Relaxed structures from a DFT study of the step O-H* + SiMe3(NMe2) → O-SiMe3* + HNMe2 on amorphous Al2O3 with 7.2 OH per nm²

They can include metastable forms, forms that only their symmetry keeps from distorting, and reference structures, such as a clean host or a free molecule. Many lattices were held, and may come from another functional. Learned potentials proposed many of the starting structures, and made any amorphous part.

A slab (36 Al, 14 H and 61 O atoms), relaxed in r2SCAN+rVV10 with the first 52 atoms held:
111
Lattice="10.3634 0 0 -0.0736 10.699 0 0 0 22" pbc="T T F"
H 0.559 4.656 4.75
H 9.607 0.713 4.949
H 5.632 10.403 5.481
O 9.748 10.666 5.511
O 0.467 5.129 5.579
H 9.216 6.821 5.821
O 5.081 10.394 6.27
H 1.074 0.032 6.446
H 5.85 3.325 6.361
O 8.667 6.339 6.453
O 9.895 2.857 6.606
O 7.309 9.059 6.673
O 7.394 1.112 6.758
O 5.21 2.731 6.763
Al 9.449 4.684 6.831
Al 8.641 10.293 6.847
O 2.407 3.369 6.88
Al 1.776 5.05 6.854
O 2.843 6.349 6.856
O 1.708 0.529 7.031
Al 1.059 2.227 7.235
Al 5.694 1.061 7.376
O 7.882 4.029 7.389
O 9.609 8.793 7.406
Al 5.698 9.097 7.53
Al 8.473 2.212 7.6
Al 8.071 7.672 7.608
O 3.776 9.044 7.951
Al 3.864 3.176 8.086
O 0.419 4.942 8.076
O 9.387 0.712 8.174
Al 3.141 7.388 8.182
Al 2.936 10.63 8.25
O 4.031 1.361 8.259
O 6.329 7.542 8.278
O 5.972 10.427 8.722
Al 6.879 4.149 8.864
O 5.134 4.168 8.924
Al 10.305 8.272 8.91
O 0.801 2.328 8.995
O 9.011 7.104 9.11
O 1.593 7.613 9.079
O 7.605 2.534 9.253
O 2.728 4.054 9.369
O 4.096 6.629 9.424
Al 0.226 0.58 9.489
Al 0.954 4.024 9.531
O 1.936 10.629 9.705
O 7.274 5.504 9.872
Al 5.875 6.843 9.933
O 9.971 9.604 10.002
Al 4.009 4.947 10.354
Al 8.893 5.932 10.45
Al 5.886 10.122 10.392
O 10.056 4.547 10.703
Al 8.015 1.817 10.838
Al 1.988 7.266 10.831
O 6.371 8.449 10.941
O 9.744 1.33 10.958
O 4.387 10.534 11.249
O 6.89 0.552 11.326
O 2.478 5.649 11.317
O 5.235 5.97 11.369
O 0.267 7.419 11.411
Al 2.552 10.396 11.437
O 4.513 3.569 11.519
Al 10.097 9.122 11.647
O 2.734 8.534 11.809
O 7.631 3.125 11.928
O 2.307 1.427 12.072
O 8.614 5.927 12.259
O 0.88 10.225 12.283
Al 0.398 1.206 12.458
Al 6.011 3.335 12.532
Al 3.493 2.588 12.581
Al 9.674 4.361 12.558
Al 7.064 8.507 12.62
O 8.815 8.616 12.709
Al 5.343 0.232 12.792
O 0.302 2.914 13.09
Al 2.268 5.353 13.061
Al 5.129 6.141 13.074
O 5.07 1.912 13.245
Al 9.957 7.037 13.207
O 0.549 5.511 13.283
H 1.247 3.25 13.409
O 6.619 9.991 13.534
O 2.623 3.737 13.55
O 3.493 6.567 13.627
O 6.49 7.145 13.554
O 9.396 0.922 13.666
O 6.045 4.716 13.668
Al 2.845 8.334 13.677
O 3.885 9.984 13.652
Al 7.642 5.627 13.84
O 0.982 8.041 13.918
O 8.654 4.135 14.088
Al 8.044 10.653 14.401
Al 9.17 2.51 14.607
H 3.89 10.047 14.626
O 8.854 6.738 14.688
H 0.844 8.356 14.821
O 7.61 1.56 15.107
H 8.57 7.585 15.093
O 2.997 8.618 15.437
O 8.487 9.415 15.535
H 7.01 1.772 15.822
O 10.119 2.467 16.036
H 3.058 7.875 16.035
H 0.319 3.2 16.278
H 8.984 9.665 16.316

A slab (36 Al, 14 H and 61 O atoms), relaxed in rev-vdW-DF2 with the first 52 atoms held:
111
Lattice="10.3634 0 0 -0.0736 10.699 0 0 0 22" pbc="T T F"
H 0.559 4.656 4.75
H 9.607 0.713 4.949
H 5.632 10.403 5.481
O 9.748 10.666 5.511
O 0.467 5.129 5.579
H 9.216 6.821 5.821
O 5.081 10.394 6.27
H 1.074 0.032 6.446
H 5.85 3.325 6.361
O 8.667 6.339 6.453
O 9.895 2.857 6.606
O 7.309 9.059 6.673
O 7.394 1.112 6.758
O 5.21 2.731 6.763
Al 9.449 4.684 6.831
Al 8.641 10.293 6.847
O 2.407 3.369 6.88
Al 1.776 5.05 6.854
O 2.843 6.349 6.856
O 1.708 0.529 7.031
Al 1.059 2.227 7.235
Al 5.694 1.061 7.376
O 7.882 4.029 7.389
O 9.609 8.793 7.406
Al 5.698 9.097 7.53
Al 8.473 2.212 7.6
Al 8.071 7.672 7.608
O 3.776 9.044 7.951
Al 3.864 3.176 8.086
O 0.419 4.942 8.076
O 9.387 0.712 8.174
Al 3.141 7.388 8.182
Al 2.936 10.63 8.25
O 4.031 1.361 8.259
O 6.329 7.542 8.278
O 5.972 10.427 8.722
Al 6.879 4.149 8.864
O 5.134 4.168 8.924
Al 10.305 8.272 8.91
O 0.801 2.328 8.995
O 9.011 7.104 9.11
O 1.593 7.613 9.079
O 7.605 2.534 9.253
O 2.728 4.054 9.369
O 4.096 6.629 9.424
Al 0.226 0.58 9.489
Al 0.954 4.024 9.531
O 1.936 10.629 9.705
O 7.274 5.504 9.872
Al 5.875 6.843 9.933
O 9.971 9.604 10.002
Al 4.009 4.947 10.354
Al 5.894 10.137 10.409
Al 8.9 5.95 10.483
O 10.041 4.533 10.718
Al 1.975 7.254 10.845
Al 8.031 1.83 10.852
O 9.755 1.325 10.984
O 6.38 8.453 10.957
O 2.463 5.628 11.337
O 4.388 10.536 11.283
O 6.892 0.576 11.36
O 5.231 5.975 11.391
O 0.229 7.393 11.415
O 4.531 3.556 11.532
Al 2.547 10.391 11.453
Al 10.075 9.115 11.661
O 2.727 8.522 11.835
O 7.695 3.161 11.963
O 2.301 1.424 12.099
O 8.569 5.92 12.307
O 0.874 10.206 12.318
Al 0.391 1.194 12.51
Al 3.497 2.588 12.616
Al 6.037 3.336 12.564
Al 9.593 4.308 12.582
Al 7.045 8.497 12.658
Al 5.334 0.231 12.847
O 8.805 8.614 12.756
Al 2.233 5.344 13.097
Al 5.105 6.136 13.107
O 0.281 2.898 13.161
O 5.084 1.92 13.3
O 0.505 5.482 13.315
Al 9.928 7.02 13.259
H 1.243 3.25 13.467
O 2.611 3.726 13.604
O 6.457 7.152 13.624
O 6.614 9.988 13.589
O 9.392 0.902 13.743
O 6.022 4.708 13.723
O 3.465 6.562 13.676
Al 2.821 8.335 13.724
O 3.864 9.988 13.709
Al 7.619 5.626 13.931
O 0.962 8.032 13.966
O 8.624 4.117 14.18
Al 8.043 10.623 14.491
Al 9.189 2.5 14.713
H 3.858 10.039 14.697
O 8.838 6.742 14.768
H 0.844 8.303 14.899
O 7.625 1.53 15.239
H 8.561 7.607 15.178
O 2.948 8.629 15.508
O 8.464 9.359 15.63
H 7.047 1.728 15.989
O 10.155 2.453 16.147
H 3.148 7.89 16.098
H 0.397 3.176 16.359
H 8.965 9.603 16.423

A slab (36 Al, 14 H and 61 O atoms), relaxed in PBEsol with the first 52 atoms held:
111
Lattice="10.3634 0 0 -0.0736 10.699 0 0 0 22" pbc="T T F"
H 0.559 4.656 4.75
H 9.607 0.713 4.949
H 5.632 10.403 5.481
O 9.748 10.666 5.511
O 0.467 5.129 5.579
H 9.216 6.821 5.821
O 5.081 10.394 6.27
H 1.074 0.032 6.446
H 5.85 3.325 6.361
O 8.667 6.339 6.453
O 9.895 2.857 6.606
O 7.309 9.059 6.673
O 7.394 1.112 6.758
O 5.21 2.731 6.763
Al 9.449 4.684 6.831
Al 8.641 10.293 6.847
O 2.407 3.369 6.88
Al 1.776 5.05 6.854
O 2.843 6.349 6.856
O 1.708 0.529 7.031
Al 1.059 2.227 7.235
Al 5.694 1.061 7.376
O 7.882 4.029 7.389
O 9.609 8.793 7.406
Al 5.698 9.097 7.53
Al 8.473 2.212 7.6
Al 8.071 7.672 7.608
O 3.776 9.044 7.951
Al 3.864 3.176 8.086
O 0.419 4.942 8.076
O 9.387 0.712 8.174
Al 3.141 7.388 8.182
Al 2.936 10.63 8.25
O 4.031 1.361 8.259
O 6.329 7.542 8.278
O 5.972 10.427 8.722
Al 6.879 4.149 8.864
O 5.134 4.168 8.924
Al 10.305 8.272 8.91
O 0.801 2.328 8.995
O 9.011 7.104 9.11
O 1.593 7.613 9.079
O 7.605 2.534 9.253
O 2.728 4.054 9.369
O 4.096 6.629 9.424
Al 0.226 0.58 9.489
Al 0.954 4.024 9.531
O 1.936 10.629 9.705
O 7.274 5.504 9.872
Al 5.875 6.843 9.933
O 9.971 9.604 10.002
Al 4.009 4.947 10.354
Al 5.882 10.129 10.403
Al 8.904 5.944 10.473
O 10.044 4.53 10.713
Al 8.022 1.823 10.848
Al 1.97 7.249 10.831
O 9.746 1.321 10.976
O 6.368 8.45 10.95
O 2.463 5.628 11.322
O 4.378 10.534 11.268
O 6.872 0.576 11.353
O 5.234 5.969 11.377
O 0.229 7.389 11.4
Al 2.543 10.389 11.449
O 4.517 3.572 11.544
Al 10.086 9.112 11.656
O 2.721 8.518 11.808
O 7.677 3.148 11.957
O 2.296 1.421 12.089
O 8.577 5.914 12.288
O 0.88 10.207 12.31
Al 0.39 1.195 12.494
Al 3.489 2.581 12.6
Al 6.028 3.331 12.56
Al 9.606 4.306 12.575
Al 7.046 8.491 12.641
O 8.805 8.609 12.734
Al 5.333 0.227 12.823
Al 2.229 5.348 13.073
Al 5.112 6.125 13.088
O 0.277 2.891 13.161
Al 9.926 7.013 13.234
O 5.069 1.914 13.282
O 0.506 5.478 13.299
H 1.286 3.259 13.452
O 2.567 3.713 13.571
O 6.46 7.142 13.599
O 6.608 9.979 13.565
O 9.4 0.883 13.716
O 6.026 4.705 13.711
O 3.472 6.551 13.657
Al 2.819 8.324 13.67
O 3.869 9.967 13.67
Al 7.626 5.625 13.899
O 0.973 8.009 13.927
O 8.626 4.12 14.157
Al 8.044 10.614 14.449
Al 9.192 2.491 14.665
O 8.834 6.751 14.735
H 3.827 9.979 14.663
H 0.923 8.217 14.884
H 8.555 7.634 15.121
O 7.626 1.52 15.182
O 2.91 8.631 15.456
O 8.43 9.335 15.58
H 7.081 1.71 15.958
H 3.248 7.927 16.026
O 10.102 2.441 16.13
H 8.987 9.561 16.341
H 0.332 3.17 16.353

A slab (36 Al, 3 C, 22 H, 61 O and 1 Si atoms), relaxed in r2SCAN+rVV10 with the first 52 atoms held:
123
Lattice="10.3634 0 0 -0.0736 10.699 0 0 0 25" pbc="T T F"
H 0.559 4.656 4.75
H 9.607 0.713 4.948
H 5.632 10.403 5.481
O 9.748 10.666 5.511
O 0.467 5.129 5.578
H 9.216 6.821 5.821
O 5.081 10.394 6.27
H 1.074 0.032 6.446
H 5.85 3.325 6.361
O 8.667 6.339 6.453
O 9.895 2.857 6.606
O 7.309 9.059 6.673
O 7.394 1.112 6.758
O 5.21 2.731 6.763
Al 9.449 4.684 6.831
Al 8.641 10.293 6.847
O 2.407 3.369 6.88
Al 1.776 5.05 6.854
O 2.843 6.349 6.856
O 1.708 0.529 7.031
Al 1.059 2.227 7.235
Al 5.694 1.061 7.376
O 7.882 4.029 7.389
O 9.609 8.793 7.406
Al 5.698 9.097 7.53
Al 8.473 2.212 7.6
Al 8.071 7.672 7.608
O 3.776 9.044 7.951
Al 3.864 3.176 8.086
O 0.419 4.942 8.076
O 9.387 0.712 8.174
Al 3.141 7.388 8.182
Al 2.936 10.63 8.25
O 4.031 1.361 8.259
O 6.329 7.542 8.278
O 5.972 10.427 8.722
Al 6.879 4.149 8.864
O 5.134 4.168 8.924
Al 10.305 8.272 8.91
O 0.801 2.328 8.995
O 9.011 7.104 9.11
O 1.593 7.613 9.079
O 7.605 2.534 9.253
O 2.728 4.054 9.369
O 4.096 6.629 9.424
Al 0.226 0.58 9.489
Al 0.954 4.024 9.532
O 1.936 10.629 9.705
O 7.274 5.504 9.872
Al 5.875 6.843 9.933
O 9.971 9.604 10.002
Al 4.009 4.947 10.354
Al 5.888 10.124 10.394
Al 8.893 5.934 10.45
O 10.053 4.544 10.701
Al 8.018 1.818 10.837
Al 1.985 7.267 10.833
O 6.369 8.45 10.943
O 9.745 1.329 10.959
O 6.892 0.556 11.325
O 2.476 5.649 11.315
O 4.387 10.531 11.255
O 5.233 5.969 11.37
O 0.262 7.418 11.41
Al 2.55 10.391 11.44
O 4.52 3.564 11.511
Al 10.092 9.12 11.647
O 2.732 8.532 11.815
O 7.641 3.129 11.928
O 2.307 1.424 12.072
O 8.608 5.924 12.26
O 0.878 10.221 12.283
Al 0.399 1.201 12.458
Al 6.016 3.333 12.527
Al 3.495 2.586 12.569
Al 9.662 4.355 12.555
Al 7.06 8.506 12.623
O 8.812 8.615 12.71
Al 5.332 0.229 12.801
O 0.296 2.909 13.092
Al 2.261 5.356 13.058
Al 5.126 6.14 13.075
O 5.071 1.913 13.247
Al 9.953 7.031 13.207
O 0.541 5.505 13.273
H 1.242 3.252 13.403
O 2.622 3.736 13.531
O 6.615 9.994 13.535
O 3.489 6.565 13.626
O 6.487 7.144 13.557
O 9.404 0.916 13.673
O 6.044 4.713 13.665
Al 2.839 8.332 13.687
O 3.87 9.989 13.663
Al 7.64 5.625 13.843
O 0.977 8.034 13.919
O 8.651 4.131 14.095
Al 8.04 10.658 14.402
Al 9.189 2.511 14.605
H 3.856 10.085 14.634
O 8.851 6.736 14.69
H 0.843 8.325 14.831
O 7.625 1.569 15.113
H 8.565 7.584 15.092
O 2.985 8.607 15.446
H 2.897 2.044 15.52
O 8.477 9.413 15.532
H 6.937 1.817 15.731
H 2.112 4.823 15.889
O 10.182 2.506 15.987
H 2.995 7.855 16.039
H 8.932 9.654 16.34
H 2.277 0.716 16.529
C 2.533 1.782 16.52
C 1.542 4.66 16.809
H 0.653 5.299 16.774
Si 1.062 2.855 16.964
H 3.362 1.931 17.221
H 2.166 4.984 17.649
C 0.552 2.509 18.729
H 0.265 1.461 18.858
H 10.058 3.125 19.017
H 1.363 2.718 19.434

A slab (36 Al, 3 C, 22 H, 61 O and 1 Si atoms), relaxed in rev-vdW-DF2 with the first 52 atoms held:
123
Lattice="10.3634 0 0 -0.0736 10.699 0 0 0 25" pbc="T T F"
H 0.559 4.656 4.75
H 9.607 0.713 4.948
H 5.632 10.403 5.481
O 9.748 10.666 5.511
O 0.467 5.129 5.578
H 9.216 6.821 5.821
O 5.081 10.394 6.27
H 1.074 0.032 6.446
H 5.85 3.325 6.361
O 8.667 6.339 6.453
O 9.895 2.857 6.606
O 7.309 9.059 6.673
O 7.394 1.112 6.758
O 5.21 2.731 6.763
Al 9.449 4.684 6.831
Al 8.641 10.293 6.847
O 2.407 3.369 6.88
Al 1.776 5.05 6.854
O 2.843 6.349 6.856
O 1.708 0.529 7.031
Al 1.059 2.227 7.235
Al 5.694 1.061 7.376
O 7.882 4.029 7.389
O 9.609 8.793 7.406
Al 5.698 9.097 7.53
Al 8.473 2.212 7.6
Al 8.071 7.672 7.608
O 3.776 9.044 7.951
Al 3.864 3.176 8.086
O 0.419 4.942 8.076
O 9.387 0.712 8.174
Al 3.141 7.388 8.182
Al 2.936 10.63 8.25
O 4.031 1.361 8.259
O 6.329 7.542 8.278
O 5.972 10.427 8.722
Al 6.879 4.149 8.864
O 5.134 4.168 8.924
Al 10.305 8.272 8.91
O 0.801 2.328 8.995
O 9.011 7.104 9.11
O 1.593 7.613 9.079
O 7.605 2.534 9.253
O 2.728 4.054 9.369
O 4.096 6.629 9.424
Al 0.226 0.58 9.489
Al 0.954 4.024 9.532
O 1.936 10.629 9.705
O 7.274 5.504 9.872
Al 5.875 6.843 9.933
O 9.971 9.604 10.002
Al 4.009 4.947 10.354
Al 5.894 10.138 10.41
Al 8.9 5.951 10.484
O 10.038 4.53 10.717
Al 1.973 7.254 10.846
Al 8.032 1.83 10.85
O 9.755 1.324 10.985
O 6.378 8.453 10.959
O 2.462 5.628 11.332
O 4.387 10.534 11.287
O 6.893 0.578 11.359
O 5.23 5.974 11.392
O 0.224 7.391 11.412
O 4.537 3.55 11.523
Al 2.544 10.386 11.454
Al 10.071 9.112 11.662
O 2.726 8.52 11.839
O 7.701 3.161 11.964
O 2.299 1.421 12.097
O 8.563 5.918 12.309
O 0.872 10.201 12.317
Al 0.391 1.188 12.51
Al 3.498 2.585 12.602
Al 6.039 3.335 12.561
Al 9.584 4.304 12.579
Al 7.041 8.495 12.662
O 8.801 8.612 12.758
Al 5.326 0.228 12.852
Al 2.227 5.345 13.091
Al 5.101 6.135 13.109
O 0.276 2.895 13.161
O 5.084 1.92 13.301
O 0.499 5.478 13.306
Al 9.924 7.015 13.26
H 1.237 3.251 13.461
O 2.611 3.725 13.584
O 6.453 7.15 13.627
O 6.61 9.99 13.59
O 6.02 4.705 13.723
O 3.46 6.559 13.674
Al 2.817 8.333 13.732
O 3.855 9.99 13.716
O 9.402 0.894 13.753
Al 7.616 5.623 13.935
O 0.955 8.027 13.965
O 8.622 4.115 14.186
Al 8.039 10.628 14.493
Al 9.206 2.502 14.709
H 3.842 10.066 14.702
O 8.835 6.738 14.772
H 0.831 8.305 14.894
O 7.634 1.541 15.234
H 8.557 7.604 15.18
O 2.941 8.625 15.512
H 2.972 2.069 15.634
O 8.459 9.36 15.628
H 6.95 1.785 15.875
H 2.12 4.854 15.974
O 10.218 2.495 16.089
H 3.037 7.869 16.11
H 8.907 9.599 16.453
H 2.344 0.722 16.636
C 2.596 1.797 16.635
C 1.571 4.682 16.915
H 0.671 5.32 16.909
Si 1.105 2.862 17.076
H 3.421 1.949 17.354
H 2.22 5.004 17.748
C 0.584 2.508 18.847
H 0.293 1.45 18.969
H 10.083 3.128 19.136
H 1.399 2.714 19.561

A slab (36 Al, 3 C, 22 H, 61 O and 1 Si atoms), relaxed in PBEsol with the first 52 atoms held:
123
Lattice="10.3634 0 0 -0.0736 10.699 0 0 0 25" pbc="T T F"
H 0.559 4.656 4.75
H 9.607 0.713 4.948
H 5.632 10.403 5.481
O 9.748 10.666 5.511
O 0.467 5.129 5.578
H 9.216 6.821 5.821
O 5.081 10.394 6.27
H 1.074 0.032 6.446
H 5.85 3.325 6.361
O 8.667 6.339 6.453
O 9.895 2.857 6.606
O 7.309 9.059 6.673
O 7.394 1.112 6.758
O 5.21 2.731 6.763
Al 9.449 4.684 6.831
Al 8.641 10.293 6.847
O 2.407 3.369 6.88
Al 1.776 5.05 6.854
O 2.843 6.349 6.856
O 1.708 0.529 7.031
Al 1.059 2.227 7.235
Al 5.694 1.061 7.376
O 7.882 4.029 7.389
O 9.609 8.793 7.406
Al 5.698 9.097 7.53
Al 8.473 2.212 7.6
Al 8.071 7.672 7.608
O 3.776 9.044 7.951
Al 3.864 3.176 8.086
O 0.419 4.942 8.076
O 9.387 0.712 8.174
Al 3.141 7.388 8.182
Al 2.936 10.63 8.25
O 4.031 1.361 8.259
O 6.329 7.542 8.278
O 5.972 10.427 8.722
Al 6.879 4.149 8.864
O 5.134 4.168 8.924
Al 10.305 8.272 8.91
O 0.801 2.328 8.995
O 9.011 7.104 9.11
O 1.593 7.613 9.079
O 7.605 2.534 9.253
O 2.728 4.054 9.369
O 4.096 6.629 9.424
Al 0.226 0.58 9.489
Al 0.954 4.024 9.532
O 1.936 10.629 9.705
O 7.274 5.504 9.872
Al 5.875 6.843 9.933
O 9.971 9.604 10.002
Al 4.009 4.947 10.354
Al 5.883 10.13 10.404
Al 8.904 5.944 10.473
O 10.042 4.528 10.712
Al 8.023 1.824 10.847
Al 1.97 7.249 10.831
O 9.747 1.321 10.977
O 6.368 8.451 10.951
O 2.463 5.628 11.322
O 4.378 10.534 11.269
O 6.873 0.578 11.351
O 5.233 5.969 11.378
O 0.227 7.386 11.396
Al 2.543 10.386 11.448
O 4.519 3.571 11.541
Al 10.086 9.11 11.656
O 2.721 8.518 11.809
O 7.679 3.149 11.956
O 2.296 1.419 12.088
O 8.574 5.911 12.288
O 0.881 10.204 12.309
Al 0.392 1.193 12.493
Al 3.489 2.58 12.594
Al 6.03 3.331 12.557
Al 9.604 4.304 12.574
Al 7.045 8.491 12.643
O 8.803 8.606 12.733
Al 5.329 0.226 12.825
Al 2.227 5.35 13.073
Al 5.11 6.125 13.09
O 0.275 2.889 13.163
Al 9.922 7.01 13.232
O 5.068 1.915 13.283
O 0.503 5.476 13.292
H 1.288 3.261 13.453
O 2.564 3.711 13.564
O 6.459 7.141 13.601
O 6.608 9.982 13.563
O 9.414 0.878 13.725
O 6.026 4.703 13.711
O 3.469 6.551 13.658
Al 2.816 8.326 13.674
O 3.867 9.968 13.674
Al 7.626 5.622 13.901
O 0.968 8.005 13.922
O 8.627 4.117 14.16
Al 8.04 10.623 14.448
Al 9.214 2.494 14.66
O 8.832 6.75 14.735
H 3.826 9.993 14.667
H 0.915 8.222 14.877
H 8.549 7.632 15.118
O 7.632 1.536 15.166
O 2.898 8.642 15.456
O 8.419 9.34 15.577
H 6.991 1.764 15.854
H 2.947 2.184 15.875
H 3.152 7.918 16.046
O 10.161 2.474 16.084
H 1.846 4.914 16.151
H 8.954 9.557 16.355
H 2.305 0.776 16.779
C 2.505 1.86 16.835
C 1.362 4.673 17.114
Si 0.944 2.845 17.181
H 0.454 5.295 17.2
H 3.26 2.024 17.624
H 2.056 4.957 17.925
C 0.304 2.417 18.892
H 0.06 1.343 18.97
H 9.753 2.988 19.128
H 1.053 2.646 19.67
